Relaxed surfaces of LiInF4 (Pbcn)

Miller indices refer to the conventional cell with roughly a = 4.8 Å, b = 11.7 Å, c = 5.0 Å. A slab's termination, or an adsorbate's site, needn't be the most stable one. Unless it was free, the lattice is the bulk crystal's, which may come from another functional.

A (010) slab (32 F, 8 In and 8 Li atoms), relaxed in r2SCAN with the first 30 atoms held:
48
Lattice="4.758 0 0 0 4.9774 0 0 0 36.4135" pbc="T T F"
F 3.634 0.336 11.71
F 1.124 2.153 11.71
Li 0 3.733 11.719
Li 0 1.244 13.012
F 3.634 2.825 13.021
F 1.124 4.641 13.021
In 2.379 3.733 14.325
F 3.677 0.415 14.604
F 1.081 2.074 14.604
F 3.46 2.903 15.968
F 1.298 4.563 15.968
In 0 1.244 16.247
F 3.503 0.336 17.551
F 1.255 2.153 17.551
Li 2.379 3.733 17.56
Li 2.379 1.244 18.853
F 3.503 2.825 18.862
F 1.255 4.641 18.862
In 0 3.733 20.166
F 3.46 0.415 20.446
F 1.298 2.074 20.446
F 3.677 2.903 21.809
F 1.081 4.563 21.809
In 2.379 1.244 22.089
F 3.634 0.336 23.393
F 1.124 2.153 23.393
Li 0 3.733 23.402
Li 0 1.244 24.695
F 3.634 2.825 24.704
F 1.124 4.641 24.704
F 3.626 2.656 7.175
F 1.133 4.81 7.175
Li 2.379 1.244 7.326
In 0 3.733 8.45
F 3.397 0.36 8.748
F 1.361 2.129 8.748
F 3.706 2.875 10.119
F 1.052 4.591 10.119
In 2.379 1.244 10.412
In 2.379 3.733 26.002
F 3.706 0.387 26.294
F 1.052 2.102 26.294
F 3.397 2.848 27.666
F 1.361 4.618 27.666
In 0 1.244 27.964
Li 2.379 3.733 29.088
F 3.626 0.167 29.239
F 1.133 2.322 29.239
